Relaxed crystal structures

ZrNb3 (Cmme), relaxed in r2SCAN:
{"group": "Cmme", "cell": {"a": 3.339, "b": 4.909, "c": 18.749}, "sites": [["Zr", "4g", 0, 0.25, 0.0758], ["Nb", "4g", 0, 0.25, 0.7944], ["Nb", "4g", 0, 0.25, 0.3218], ["Nb", "4g", 0, 0.25, 0.5588]]}

ZrNb3 (P4/mmm), relaxed in r2SCAN:
{"group": "P4/mmm", "cell": {"a": 3.316, "c": 21.078}, "sites": [["Zr", "1a", 0, 0, 0], ["Zr", "2h", 0.5, 0.5, 0.1017], ["Nb", "2g", 0, 0, 0.1905], ["Nb", "2h", 0.5, 0.5, 0.2647], ["Nb", "2g", 0, 0, 0.3433], ["Nb", "2h", 0.5, 0.5, 0.4222], ["Nb", "1b", 0, 0, 0.5]]}

Mg3Zr (Pm-3m), relaxed in r2SCAN:
{"group": "Pm-3m", "cell": {"a": 4.456}, "sites": [["Zr", "1a", 0, 0, 0], ["Mg", "3c", 0, 0.5, 0.5]]}

ZrNb3 (P4/nmm), relaxed in r2SCAN:
{"group": "P4/nmm", "origin": 2, "cell": {"a": 3.312, "c": 28.207}, "sites": [["Zr", "2c", 0.25, 0.25, 0.0379], ["Zr", "2c", 0.25, 0.25, 0.8855], ["Nb", "2c", 0.25, 0.25, 0.1812], ["Nb", "2c", 0.25, 0.25, 0.7636], ["Nb", "2c", 0.25, 0.25, 0.2954], ["Nb", "2c", 0.25, 0.25, 0.6458], ["Nb", "2c", 0.25, 0.25, 0.4122], ["Nb", "2c", 0.25, 0.25, 0.5293]]}
